Relaxed structures from a DFT study of these cases:
- a regular C-C bond with added 2 F near the interface of SiO2 on the polar faces of 4H-SiC (model 4)
- a regular C-C bond near the interface of SiO2 on the polar faces of 4H-SiC (model 4)

They can include metastable forms and reference structures, such as a clean host or a free molecule. Learned potentials proposed many of the starting structures, and made any amorphous part.

A periodic cell (C92F2H8O62Si118), relaxed in HSE06:
282
Lattice="11.0972 0 0 -0.4268 11.089 0 -0.2095 -0.4619 25.8273" pbc="T T T"
C 10.212 9.208 0.565
C 1.642 0.388 0.728
C 9.733 1.119 0.732
C 6.707 1.915 0.701
C 0.759 3.327 0.721
C 8.882 4.117 0.664
C 7.174 9.956 0.692
C 3.766 2.57 0.843
C 5.919 4.71 0.817
C 2.94 5.531 0.791
C -0.047 6.277 0.776
C 8.041 7.028 0.809
C 5.067 7.733 0.844
C 2.182 8.559 0.773
C 4.178 10.661 0.762
Si 6.314 0.147 1.267
Si 8.446 2.369 1.308
Si 1.676 6.788 1.317
Si 9.765 7.517 1.322
Si 0.8 9.741 1.321
Si 8.916 10.453 1.267
Si 3.345 0.837 1.388
Si 0.346 1.605 1.353
Si 2.474 3.813 1.365
Si 10.591 4.566 1.351
Si 7.623 5.3 1.387
Si 4.641 6.001 1.372
Si 6.767 8.235 1.4
Si 5.441 3.053 1.528
Si 3.837 8.967 1.53
C 6.345 0.126 3.203
C 0.357 1.597 3.241
C 8.465 2.348 3.22
C 10.597 4.556 3.243
C 1.656 6.79 3.229
C 9.758 7.523 3.228
C 0.789 9.723 3.223
C 8.906 10.459 3.19
C 3.348 0.844 3.275
C 2.484 3.811 3.263
C 7.619 5.292 3.274
C 4.65 6.015 3.273
C 6.77 8.255 3.28
C 5.471 3.058 3.36
C 3.803 8.984 3.362
Si 9.743 1.103 3.843
Si 1.635 0.36 3.868
Si 6.775 1.831 3.888
Si 3.752 2.572 3.912
Si 0.775 3.323 3.87
Si 8.898 4.06 3.877
Si 5.92 4.796 3.915
Si 2.925 5.541 3.865
Si -0.059 6.29 3.85
Si 8.056 7.023 3.878
Si 5.079 7.74 3.92
Si 2.068 8.498 3.888
Si 10.177 9.238 3.854
Si 7.197 9.985 3.853
Si 4.224 10.725 3.897
C 9.741 1.104 5.743
C -0.068 6.284 5.742
C 10.172 9.243 5.745
C 1.635 0.364 5.755
C 6.772 1.837 5.775
C 3.766 2.577 5.784
C 0.775 3.321 5.753
C 8.896 4.055 5.764
C 5.918 4.799 5.787
C 2.92 5.543 5.75
C 8.047 7.02 5.765
C 5.066 7.754 5.791
C 2.061 8.502 5.768
C 7.191 9.986 5.75
C 4.214 10.724 5.777
Si 8.045 0.61 6.404
Si 5.063 1.35 6.406
Si 2.053 2.094 6.384
Si 10.17 2.824 6.394
Si 7.196 3.562 6.408
Si 4.201 4.31 6.381
Si 1.209 5.048 6.368
Si 9.324 5.782 6.384
Si 6.34 6.524 6.406
Si 3.348 7.266 6.387
Si 0.351 8.009 6.382
Si 8.465 8.751 6.383
Si 5.49 9.489 6.405
Si 2.498 10.23 6.388
Si 10.595 10.968 6.38
C 11.02 -0.112 8.273
C 8.037 0.613 8.3
C 5.062 1.347 8.297
C 2.054 2.104 8.266
C 10.168 2.823 8.299
C 7.194 3.564 8.305
C 4.204 4.307 8.258
C 1.208 5.047 8.253
C 9.315 5.781 8.274
C 6.324 6.526 8.287
C 3.345 7.266 8.272
C 0.347 8.011 8.273
C 8.456 8.752 8.275
C 5.485 9.492 8.304
C 2.497 10.233 8.279
Si 1.637 0.383 8.876
Si 9.733 1.1 8.938
Si 6.764 1.843 8.939
Si 3.771 2.584 8.858
Si 0.776 3.337 8.9
Si 8.902 4.061 8.935
Si 5.904 4.796 8.896
Si 2.92 5.53 8.862
Si -0.073 6.272 8.876
Si 8.029 7.019 8.885
Si 5.047 7.766 8.91
Si 2.064 8.5 8.88
Si 10.161 9.255 8.886
Si 7.191 9.985 8.939
Si 4.201 10.715 8.933
C 1.638 0.398 10.749
C 3.771 2.58 10.723
C 2.923 5.517 10.735
C -0.068 6.27 10.746
C 9.716 1.099 10.839
C 6.755 1.846 10.84
C 0.774 3.345 10.804
C 8.904 4.064 10.836
C 5.894 4.794 10.781
C 8.019 7.018 10.75
C 5.04 7.773 10.797
C 2.063 8.495 10.751
C 10.163 9.262 10.76
C 7.187 9.993 10.838
C 4.196 10.713 10.849
Si 2.506 3.793 11.348
Si 1.646 6.752 11.34
Si 9.744 7.516 11.312
Si 0.79 9.751 11.335
Si 3.341 0.883 11.381
Si 0.331 1.609 11.394
Si 5.454 3.068 11.394
Si 7.601 5.293 11.407
Si 4.611 6.04 11.377
Si 6.76 8.262 11.42
Si 6.337 0.13 11.513
Si 8.449 2.351 11.519
Si 10.605 4.588 11.492
Si 3.737 8.978 11.469
Si 8.895 10.452 11.518
C 9.742 7.509 13.125
C 0.302 1.613 13.24
C 4.587 6.053 13.242
C 1.691 6.681 13.179
C 0.841 9.806 13.167
C 5.214 3.033 13.324
C 2.657 3.624 13.313
C 7.55 5.274 13.286
C 6.768 8.251 13.302
C 6.335 0.117 13.412
C 3.381 1.099 13.351
C 8.391 2.36 13.424
C 3.707 8.981 13.409
C 3.748 2.591 13.456
C 10.647 4.606 13.483
C 8.91 10.415 13.532
Si 1.611 0.43 13.831
Si 8.087 7.021 13.805
Si 0.826 3.256 13.944
Si 5.787 4.8 13.86
Si 2.942 5.469 13.86
Si -0.008 6.479 13.917
Si 5.073 7.734 13.905
Si 1.894 8.428 13.898
Si 10.341 9.109 13.918
Si 9.719 1.125 14.002
Si 8.842 4.099 14.017
Si 4.193 10.743 14.014
Si 7.133 9.936 14.066
Si 6.583 1.838 14.218
C 0.379 8.019 15.117
F 5.079 1.59 15.266
O 8.436 7.018 15.411
O 1.422 0.387 15.46
O 5.653 4.903 15.487
O 2.811 5.379 15.482
O 5.374 7.507 15.508
O 10.046 1.213 15.615
O 0.885 2.99 15.573
O 8.657 4.412 15.632
O 4.201 10.309 15.607
O 7.312 2.001 15.724
O 6.796 9.839 15.694
Si 0.459 1.514 16.159
H 0.389 8.087 16.198
H 3.966 1.479 16.389
Si 8.475 5.792 16.476
Si 5.615 6.214 16.469
Si 5.46 10.129 16.616
F 3.276 1.513 17.022
Si 2.923 5.469 17.1
Si 6.83 1.825 17.26
O 7.046 6.043 17.256
O 9.788 5.817 17.407
O 4.301 6.295 17.412
O 6.189 0.369 17.462
O 1.464 6.065 17.507
O 5.689 2.907 17.632
O 0.507 1.453 17.742
O 4.977 9.153 17.837
O 3.288 4.127 17.915
Si 0.01 6.241 18.223
O 8.059 1.865 18.328
O -0.256 7.808 18.55
Si 4.566 3.441 18.657
Si 0.277 0.901 19.233
O -0.557 10.407 19.176
O 3.969 -0.252 19.441
Si 4.628 9.647 19.353
O 0.073 5.291 19.549
O 3.88 2.334 19.566
Si 0.025 8.976 19.632
O 5.462 4.354 19.687
O 1.618 9.048 19.822
O 10.181 1.794 19.882
Si 8.558 1.942 19.869
O 1.655 1 20.068
O 5.978 10.111 20.053
Si 3.269 0.999 20.171
O 2.281 6.508 20.248
O 4.071 8.412 20.255
O 7.962 3.366 20.416
Si 2.568 8.053 20.666
Si 1.11 5.492 20.756
O 8.058 0.761 20.876
Si 6.48 3.892 20.866
O 8.234 9.241 20.958
O 10.574 8.481 21.073
Si 7.097 10.357 21.147
O 1.817 4.183 21.396
O 5.839 2.609 21.607
O 3.681 1.071 21.755
O 8.598 6.735 21.755
Si 9.166 8.247 21.804
O 6.574 5.132 21.897
O 0.413 6.199 22.034
O 2.174 8.212 22.245
Si 4.592 2.168 22.506
O 6.564 10.057 22.649
Si 7.506 6.1 22.772
O 3.794 3.513 22.928
Si 2.45 4.366 22.893
Si 1.403 7.022 23.045
O 2.611 5.939 23.323
O 6.647 7.366 23.398
O 9.209 8.561 23.408
Si 6.252 8.927 23.762
O 5.207 1.563 23.891
O 8.243 5.177 23.924
O 4.647 9.02 23.987
O 0.974 1.416 24.132
O 7.659 2.55 24.078
O 10.124 3.261 24.114
O 1.488 3.896 24.077
O -0.004 10.046 24.094
O 2.974 -0.347 24.172
O 0.343 7.458 24.192
Si 10.386 8.67 24.524
Si 8.655 3.732 24.6
Si 1.475 -0.002 24.7
Si 0.474 2.84 24.699
Si 6.269 2.283 24.874
Si 3.467 9.62 24.899
O 7.042 9.434 25.084
O 5.743 3.837 25.245
O 2.453 8.329 25.233
H 9.53 0.669 25.46
H 2.761 5.078 25.528
H -0.259 5.804 25.51
H 7.79 6.562 25.546
H 3.627 2.118 25.578
H 4.799 7.282 25.58

A periodic cell (C92F2H8O62Si118), relaxed in HSE06:
282
Lattice="11.0972 0 0 -0.4268 11.089 0 -0.2095 -0.4619 25.8273" pbc="T T T"
C 10.211 9.21 0.565
C 1.638 0.392 0.727
C 9.73 1.124 0.731
C 6.706 1.92 0.701
C 0.757 3.331 0.724
C 8.882 4.124 0.662
C 7.171 9.953 0.688
C 3.763 2.578 0.84
C 5.918 4.716 0.812
C 2.936 5.54 0.792
C -0.05 6.283 0.779
C 8.038 7.034 0.807
C 5.064 7.741 0.846
C 2.179 8.567 0.776
C 4.176 10.669 0.759
Si 6.313 0.152 1.263
Si 8.444 2.376 1.31
Si 1.672 6.797 1.321
Si 9.761 7.523 1.325
Si 0.797 9.748 1.325
Si 8.913 10.457 1.263
Si 3.342 0.845 1.387
Si 0.343 1.61 1.355
Si 2.472 3.822 1.365
Si 10.588 4.573 1.353
Si 7.621 5.308 1.385
Si 4.638 6.008 1.371
Si 6.764 8.24 1.406
Si 5.439 3.061 1.526
Si 3.834 8.976 1.532
C 6.342 0.137 3.201
C 0.351 1.608 3.241
C 8.46 2.36 3.22
C 10.591 4.57 3.243
C 1.65 6.804 3.23
C 9.753 7.536 3.228
C 0.782 9.734 3.224
C 8.901 10.47 3.188
C 3.343 0.856 3.273
C 2.478 3.824 3.262
C 7.614 5.305 3.272
C 4.645 6.027 3.271
C 6.765 8.267 3.283
C 5.467 3.071 3.358
C 3.798 8.998 3.362
Si 9.737 1.114 3.845
Si 1.629 0.371 3.868
Si 6.77 1.844 3.889
Si 3.747 2.584 3.911
Si 0.768 3.337 3.869
Si 8.892 4.074 3.878
Si 5.915 4.81 3.914
Si 2.919 5.555 3.865
Si -0.066 6.304 3.853
Si 8.052 7.036 3.881
Si 5.073 7.754 3.92
Si 2.063 8.512 3.89
Si 10.171 9.251 3.857
Si 7.192 9.998 3.856
Si 4.219 10.739 3.898
C 9.733 1.119 5.744
C 0.763 3.34 5.748
C 2.911 5.564 5.747
C -0.077 6.303 5.744
C 10.165 9.26 5.748
C 1.627 0.378 5.752
C 6.765 1.855 5.776
C 3.757 2.594 5.781
C 8.887 4.074 5.764
C 5.911 4.819 5.785
C 8.042 7.039 5.767
C 5.057 7.775 5.788
C 2.054 8.522 5.769
C 7.186 10.005 5.754
C 4.21 10.743 5.777
Si 11.014 -0.104 6.383
Si 8.037 0.629 6.411
Si 5.056 1.371 6.409
Si 2.039 2.111 6.375
Si 10.159 2.841 6.394
Si 7.188 3.581 6.409
Si 4.19 4.33 6.376
Si 1.2 5.066 6.367
Si 9.316 5.8 6.388
Si 6.332 6.548 6.402
Si 3.34 7.287 6.388
Si 0.346 8.028 6.386
Si 8.459 8.77 6.39
Si 5.485 9.509 6.407
Si 2.494 10.25 6.391
C 2.028 2.123 8.247
C 4.188 4.332 8.246
C 1.196 5.069 8.249
C 11.011 -0.093 8.275
C 8.028 0.639 8.313
C 5.053 1.376 8.301
C 10.151 2.842 8.296
C 7.182 3.591 8.305
C 9.305 5.801 8.28
C 6.315 6.561 8.277
C 3.337 7.293 8.271
C 0.343 8.034 8.278
C 8.45 8.776 8.286
C 5.481 9.519 8.306
C 2.497 10.259 8.283
Si 3.736 2.607 8.838
Si 1.63 0.405 8.877
Si 9.729 1.12 8.944
Si 0.757 3.358 8.895
Si 8.889 4.08 8.939
Si 5.89 4.835 8.876
Si 2.908 5.557 8.86
Si -0.08 6.294 8.878
Si 8.018 7.041 8.889
Si 5.037 7.796 8.912
Si 2.062 8.53 8.887
Si 10.158 9.276 8.894
Si 4.203 10.744 8.943
Si 6.753 1.875 8.952
Si 7.183 10.01 8.95
C 1.638 0.419 10.743
C 3.706 2.606 10.678
C 5.873 4.851 10.741
C 2.905 5.551 10.722
C -0.077 6.297 10.747
C 0.742 3.37 10.786
C 8.008 7.038 10.757
C 5.029 7.811 10.803
C 2.064 8.535 10.761
C 10.163 9.282 10.771
C 9.718 1.117 10.856
C 6.734 1.907 10.871
C 8.889 4.084 10.851
C 7.182 10.023 10.862
C 4.21 10.751 10.861
Si 5.358 3.149 11.309
Si 1.641 6.789 11.333
Si 9.736 7.537 11.317
Si 3.343 0.918 11.397
Si 0.351 1.633 11.395
Si 2.461 3.829 11.361
Si 7.574 5.307 11.408
Si 4.589 6.076 11.373
Si 6.749 8.281 11.426
Si 0.789 9.786 11.351
Si 6.346 0.185 11.534
Si 8.458 2.367 11.527
Si 10.593 4.615 11.489
Si 3.74 9.026 11.482
Si 8.897 10.465 11.525
C 5.008 3.186 13.129
C 9.731 7.524 13.131
C 0.396 1.629 13.247
C 4.565 6.089 13.236
C 1.681 6.745 13.168
C 0.84 9.839 13.194
C 3.401 1.1 13.306
H 5.639 2.333 13.319
C 2.531 3.721 13.263
C 7.529 5.259 13.292
C 6.76 8.245 13.311
C 3.726 9.051 13.448
C 6.403 0.185 13.481
C 8.587 2.347 13.467
C 10.628 4.649 13.491
C 8.927 10.41 13.55
C 3.645 2.678 13.662
Si 2.902 5.506 13.843
Si 8.081 7.009 13.806
Si 1.705 0.454 13.854
Si 5.745 4.801 13.88
Si -0.005 6.511 13.914
Si 5.049 7.754 13.914
Si 1.894 8.466 13.913
Si 10.348 9.114 13.926
Si 9.897 1.076 14.001
Si 0.814 3.32 13.957
Si 8.866 4.144 14.036
Si 4.211 10.827 14.022
Si 7.149 9.895 14.1
Si 7.198 1.643 14.43
F 6.412 2.907 15.034
F 3.727 2.683 15.054
C 0.381 8.032 15.132
O 8.44 6.995 15.411
O 1.626 0.503 15.507
O 5.57 5.039 15.489
O 2.779 5.472 15.468
O 5.268 7.592 15.541
O 10.206 1.113 15.615
O 0.852 3.054 15.597
O 8.618 4.392 15.658
O 6.754 9.716 15.708
O 4.283 10.645 15.66
O 7.656 1.233 15.931
Si 0.565 1.55 16.181
H 0.371 8.086 16.214
Si 8.437 5.787 16.497
Si 5.555 6.301 16.497
Si 5.451 10.068 16.648
Si 2.951 5.39 17.071
O 7.007 6.099 17.259
Si 7.01 1.526 17.392
O 9.752 5.779 17.434
O 5.873 2.67 17.535
O 4.251 6.306 17.464
O 1.464 5.85 17.568
O 6.266 0.146 17.695
O 3.486 3.987 17.697
O 0.597 1.479 17.775
O 4.879 9.046 17.8
Si 0.006 6.149 18.234
O 8.207 1.713 18.441
Si 4.729 3.297 18.498
O -0.189 7.739 18.513
O -0.481 10.356 19.123
Si 0.354 0.848 19.241
Si 4.653 9.536 19.348
O 3.956 2.196 19.358
O 5.605 4.21 19.545
O 3.588 10.738 19.475
O 0.015 5.247 19.598
Si 0.072 8.914 19.595
O 1.661 8.988 19.802
O 10.279 1.694 19.987
Si 8.661 1.856 19.983
O 6.026 9.956 20.043
O 1.735 0.938 20.061
Si 3.346 0.947 20.135
O 2.255 6.443 20.265
O 4.094 8.307 20.262
O 8.068 3.302 20.463
Si 2.58 7.984 20.666
Si 6.561 3.841 20.811
Si 1.075 5.446 20.787
O 8.067 0.693 20.944
O -0.49 8.421 21.032
O 8.29 9.21 20.959
Si 7.112 10.274 21.152
O 1.793 4.137 21.418
O 5.885 2.589 21.567
O 3.738 1.102 21.71
O 8.614 6.703 21.74
O 6.598 5.114 21.807
Si 9.21 8.202 21.793
O 0.401 6.159 22.073
O 2.176 8.172 22.241
Si 4.641 2.183 22.484
O 6.562 9.993 22.643
Si 7.501 6.072 22.735
O 3.85 3.538 22.876
Si 2.473 4.34 22.892
Si 1.408 6.993 23.059
O 2.616 5.911 23.329
O 6.63 7.324 23.372
O 9.242 8.518 23.396
Si 6.24 8.879 23.764
O 5.229 1.576 23.874
O 8.219 5.157 23.901
O 4.637 9.004 23.989
O 0.922 1.392 24.133
O 7.68 2.537 24.085
O 10.146 3.306 24.111
O 1.561 3.829 24.097
O 0.013 10.019 24.088
O 2.974 -0.336 24.168
O 0.361 7.435 24.213
Si 10.399 8.648 24.528
Si 8.664 3.734 24.598
Si 1.468 -0.01 24.699
Si 0.479 2.834 24.704
Si 6.282 2.286 24.876
Si 3.464 9.625 24.898
O 7.039 9.384 25.081
O 5.751 3.84 25.24
O 2.449 8.339 25.236
H 9.528 0.677 25.46
H 2.755 5.088 25.529
H -0.264 5.809 25.513
H 7.785 6.572 25.544
H 3.624 2.127 25.575
H 4.796 7.291 25.582

A periodic cell (C92F2H8O62Si118, charge -1, net moment 1 μB), relaxed in HSE06:
282
Lattice="11.0972 0 0 -0.4268 11.089 0 -0.2095 -0.4619 25.8273" pbc="T T T"
C 10.21 9.207 0.563
C 1.641 0.387 0.725
C 9.732 1.117 0.729
C 6.705 1.912 0.698
C 0.758 3.325 0.718
C 8.88 4.115 0.661
C 7.172 9.953 0.693
C 3.764 2.568 0.84
C 5.917 4.708 0.814
C 2.939 5.528 0.788
C -0.048 6.276 0.773
C 8.04 7.026 0.806
C 5.066 7.731 0.841
C 2.181 8.557 0.771
C 4.176 10.659 0.759
Si 6.312 0.145 1.269
Si 8.444 2.367 1.309
Si 1.675 6.785 1.318
Si 9.764 7.515 1.322
Si 0.8 9.739 1.322
Si 8.915 10.452 1.269
Si 3.344 0.836 1.389
Si 0.345 1.603 1.354
Si 2.474 3.812 1.366
Si 10.589 4.564 1.352
Si 7.621 5.299 1.387
Si 4.64 5.999 1.373
Si 6.765 8.233 1.401
Si 5.44 3.051 1.528
Si 3.836 8.965 1.531
C 6.344 0.125 3.201
C 0.356 1.595 3.238
C 8.463 2.346 3.217
C 10.595 4.554 3.241
C 1.655 6.788 3.226
C 9.757 7.521 3.224
C 0.788 9.721 3.22
C 8.905 10.457 3.188
C 3.348 0.842 3.272
C 2.483 3.809 3.26
C 7.617 5.29 3.27
C 4.649 6.013 3.27
C 6.769 8.253 3.277
C 5.47 3.056 3.357
C 3.802 8.982 3.359
Si 9.742 1.101 3.845
Si 1.634 0.358 3.871
Si 6.773 1.829 3.892
Si 3.751 2.57 3.915
Si 0.775 3.321 3.873
Si 8.896 4.058 3.879
Si 5.918 4.794 3.917
Si 2.924 5.539 3.868
Si -0.061 6.288 3.852
Si 8.055 7.021 3.88
Si 5.078 7.738 3.921
Si 2.067 8.496 3.89
Si 10.176 9.236 3.856
Si 7.196 9.983 3.855
Si 4.223 10.724 3.901
C 9.74 1.101 5.739
C 2.92 5.54 5.748
C -0.069 6.281 5.739
C 10.171 9.241 5.742
C 7.19 9.984 5.747
C 1.634 0.362 5.752
C 6.77 1.835 5.773
C 3.765 2.575 5.781
C 0.774 3.318 5.751
C 8.895 4.053 5.76
C 5.917 4.797 5.784
C 8.046 7.018 5.761
C 5.065 7.752 5.786
C 2.06 8.501 5.763
C 4.214 10.722 5.775
Si 8.044 0.608 6.407
Si 5.061 1.35 6.415
Si 2.054 2.093 6.392
Si 10.169 2.821 6.397
Si 7.195 3.56 6.413
Si 4.2 4.306 6.389
Si 1.208 5.045 6.372
Si 9.323 5.78 6.386
Si 6.338 6.521 6.409
Si 3.347 7.264 6.389
Si 0.351 8.007 6.384
Si 8.464 8.749 6.385
Si 5.49 9.486 6.408
Si 2.498 10.228 6.392
Si 10.594 10.966 6.382
C 1.207 5.045 8.249
C 11.02 -0.114 8.268
C 8.038 0.611 8.296
C 5.059 1.347 8.299
C 2.056 2.104 8.268
C 10.166 2.821 8.292
C 7.192 3.561 8.302
C 4.202 4.302 8.259
C 9.314 5.779 8.27
C 6.323 6.523 8.283
C 3.344 7.265 8.266
C 0.347 8.009 8.269
C 8.456 8.75 8.272
C 5.485 9.488 8.299
C 2.497 10.231 8.275
Si 1.638 0.382 8.884
Si 9.733 1.098 8.941
Si 6.762 1.84 8.948
Si 3.771 2.581 8.889
Si 0.774 3.333 8.906
Si 8.9 4.057 8.937
Si 5.902 4.793 8.905
Si 2.92 5.529 8.869
Si -0.073 6.269 8.878
Si 8.027 7.016 8.886
Si 5.046 7.763 8.914
Si 2.066 8.499 8.883
Si 10.162 9.254 8.887
Si 7.191 9.983 8.941
Si 4.202 10.713 8.941
C 1.639 0.396 10.743
C 3.771 2.577 10.749
C 2.922 5.518 10.726
C -0.069 6.268 10.742
C 8.018 7.016 10.747
C 2.063 8.495 10.748
C 9.72 1.097 10.838
C 6.757 1.842 10.834
C 0.768 3.342 10.791
C 8.901 4.063 10.832
C 5.893 4.791 10.776
C 5.039 7.767 10.797
C 10.164 9.26 10.755
C 7.189 9.989 10.835
C 4.199 10.708 10.838
Si 1.65 6.749 11.337
Si 9.744 7.515 11.309
Si 0.791 9.756 11.334
Si 3.345 0.876 11.423
Si 0.34 1.609 11.398
Si 5.457 3.064 11.436
Si 2.498 3.794 11.386
Si 7.594 5.289 11.409
Si 4.609 6.03 11.382
Si 6.757 8.259 11.419
Si 6.333 0.128 11.512
Si 8.447 2.347 11.518
Si 10.606 4.582 11.489
Si 3.74 8.979 11.469
Si 8.896 10.451 11.517
C 9.739 7.512 13.119
C 0.317 1.616 13.245
C 4.584 6.041 13.248
C 1.688 6.686 13.174
C 0.836 9.804 13.165
C 3.376 1.062 13.345
C 5.248 3.035 13.334
C 2.624 3.656 13.296
C 7.551 5.277 13.286
C 6.765 8.249 13.299
C 6.331 0.116 13.409
C 8.401 2.359 13.42
C 3.707 8.976 13.406
C 3.743 2.596 13.545
C 10.641 4.609 13.477
C 8.91 10.416 13.525
Si 1.636 0.427 13.838
Si 8.085 7.021 13.798
Si 0.845 3.275 13.942
Si 5.79 4.778 13.871
Si 2.926 5.453 13.86
Si -0.01 6.479 13.906
Si 5.067 7.725 13.901
Si 1.893 8.427 13.888
Si 10.341 9.111 13.91
Si 9.73 1.129 13.993
Si 8.845 4.101 14.009
Si 4.175 10.751 14.022
Si 7.13 9.941 14.056
Si 6.582 1.852 14.213
C 0.376 8.017 15.112
F 5.116 1.522 15.282
O 8.436 7.026 15.406
O 1.416 0.385 15.47
O 5.662 4.915 15.503
O 2.822 5.42 15.493
O 5.375 7.516 15.511
O 10.041 1.21 15.613
O 0.872 2.999 15.578
O 8.664 4.419 15.629
O 4.202 10.271 15.613
O 7.327 2.008 15.725
O 6.809 9.841 15.692
Si 0.455 1.52 16.146
H 0.387 8.086 16.192
H 3.957 1.529 16.333
Si 8.479 5.799 16.466
Si 5.625 6.227 16.471
Si 5.468 10.121 16.607
F 3.295 1.554 17.001
Si 2.938 5.49 17.1
Si 6.834 1.816 17.248
O 7.059 6.059 17.262
O 9.795 5.827 17.402
O 4.32 6.307 17.432
O 6.202 0.357 17.466
O 1.48 6.086 17.527
O 5.696 2.9 17.637
O 0.501 1.46 17.737
O 4.998 9.15 17.846
O 3.292 4.143 17.92
Si 0.015 6.251 18.214
O 8.056 1.859 18.333
Si 4.568 3.442 18.644
O -0.259 7.815 18.558
Si 0.276 0.911 19.223
O -0.561 10.415 19.183
Si 4.63 9.658 19.346
O 3.962 -0.247 19.426
O 0.073 5.302 19.547
O 3.878 2.343 19.566
Si 0.022 8.984 19.634
O 5.464 4.352 19.684
O 1.615 9.056 19.831
O 10.184 1.801 19.885
Si 8.56 1.942 19.867
O 1.653 1.007 20.064
O 5.962 10.139 20.073
Si 3.267 1.005 20.158
O 2.288 6.516 20.257
O 4.071 8.428 20.261
O 7.965 3.365 20.422
Si 1.112 5.501 20.749
Si 2.57 8.062 20.668
O 8.074 0.762 20.887
Si 6.481 3.892 20.859
O 8.216 9.23 20.957
O 10.569 8.494 21.078
Si 7.095 10.364 21.152
O 1.813 4.188 21.392
O 5.84 2.612 21.608
O 3.682 1.069 21.746
O 8.603 6.733 21.758
Si 9.161 8.249 21.803
O 6.575 5.132 21.894
O 0.414 6.205 22.03
O 2.176 8.218 22.25
Si 4.589 2.167 22.5
O 6.57 10.063 22.658
Si 7.506 6.098 22.769
O 3.787 3.51 22.924
Si 2.445 4.367 22.888
Si 1.403 7.025 23.044
O 2.608 5.939 23.323
O 6.646 7.366 23.394
O 9.205 8.564 23.408
Si 6.253 8.927 23.763
O 5.202 1.564 23.887
O 8.242 5.173 23.921
O 4.647 9.02 23.984
O 0.976 1.415 24.13
O 7.655 2.548 24.076
O 10.12 3.255 24.112
O 1.481 3.896 24.071
O -0.007 10.047 24.092
O 2.972 -0.35 24.169
O 0.339 7.459 24.188
Si 10.382 8.671 24.524
Si 8.653 3.728 24.6
Si 1.474 -0.003 24.7
Si 0.472 2.838 24.698
Si 6.265 2.281 24.872
Si 3.466 9.618 24.898
O 7.041 9.429 25.086
O 5.74 3.836 25.242
O 2.452 8.327 25.229
H 9.528 0.666 25.458
H 2.76 5.076 25.525
H -0.26 5.802 25.507
H 7.788 6.561 25.544
H 3.625 2.116 25.575
H 4.798 7.28 25.577
